Relaxed crystal structures

Cs3AuO (P63/mmc), relaxed in r2SCAN:
{"group": "P6_3/mmc", "cell": {"a": 7.856, "c": 7.068}, "sites": [["Cs", "6h", 0.1597, 0.3194, 0.25], ["Au", "2d", "1/3", "2/3", 0.75], ["O", "2a", 0, 0, 0]]}

Cs2TiS3 (I4mm), relaxed in r2SCAN:
{"group": "I4mm", "cell": {"a": 4.86, "c": 17.199}, "sites": [["Ti", "2a", 0, 0, 0.0345], ["S", "4b", 0, 0.5, 0.0032], ["S", "2a", 0, 0, 0.162], ["Cs", "2a", 0, 0, 0.3705], ["Cs", "2a", 0, 0, 0.6504]]}

Cs2TeSe2 (Immm), relaxed in r2SCAN:
{"group": "Immm", "cell": {"a": 10.715, "b": 8.338, "c": 4.214}, "sites": [["Cs", "4e", 0.3019, 0, 0], ["Te", "2c", 0.5, 0.5, 0], ["Se", "4g", 0, 0.2345, 0]]}

Cs2PoS2 (Immm), relaxed in r2SCAN:
{"group": "Immm", "cell": {"a": 10.61, "b": 8.057, "c": 4.146}, "sites": [["Cs", "4e", 0.3103, 0, 0], ["Po", "2c", 0.5, 0.5, 0], ["S", "4g", 0, 0.2357, 0]]}

Cs2PoSe2 (Immm), relaxed in r2SCAN:
{"group": "Immm", "cell": {"a": 10.789, "b": 8.373, "c": 4.304}, "sites": [["Cs", "4e", 0.3051, 0, 0], ["Po", "2c", 0.5, 0.5, 0], ["Se", "4g", 0, 0.2387, 0]]}

Cs2PoSeS (Imm2), relaxed in r2SCAN:
{"group": "Imm2", "cell": {"a": 10.71, "b": 4.219, "c": 8.223}, "sites": [["Cs", "4c", 0.3081, 0, 0.982], ["Po", "2b", 0, 0.5, 0.0037], ["S", "2a", 0, 0, 0.2311], ["Se", "2a", 0, 0, 0.7568]]}

Cs2PoSeS (Imm2), relaxed in PBEsol:
{"group": "Imm2", "cell": {"a": 10.521, "b": 4.169, "c": 8.051}, "sites": [["Cs", "4c", 0.3071, 0, 0.982], ["Po", "2b", 0, 0.5, 0.0044], ["S", "2a", 0, 0, 0.2353], ["Se", "2a", 0, 0, 0.7533]]}

Cs2PoSeS (C2/m), relaxed in r2SCAN:
{"group": "C2/m", "cell": {"a": 9.242, "b": 10.694, "c": 8.454, "beta": 117.24}, "sites": [["Cs", "8j", 0.0004, 0.3075, 0.2579], ["Po", "2a", 0, 0, 0], ["Po", "2c", 0, 0, 0.5], ["S", "4i", 0.2284, 0, 0.3645], ["Se", "4i", 0.7544, 0, 0.1273]]}

Cs2PoSeS (Cc), relaxed in r2SCAN:
{"group": "Cc", "cell": {"a": 7.987, "b": 11.748, "c": 8.217, "beta": 88.43}, "sites": [["Cs", "4a", 0, 0.4261, 0.149], ["Cs", "4a", 0.0116, 0.9028, 0.8352], ["Po", "4a", 0.0185, 0.2271, 0.785], ["S", "4a", 0.2498, 0.174, -0.0243], ["Se", "4a", 0.7576, 0.1642, -0.0139]]}
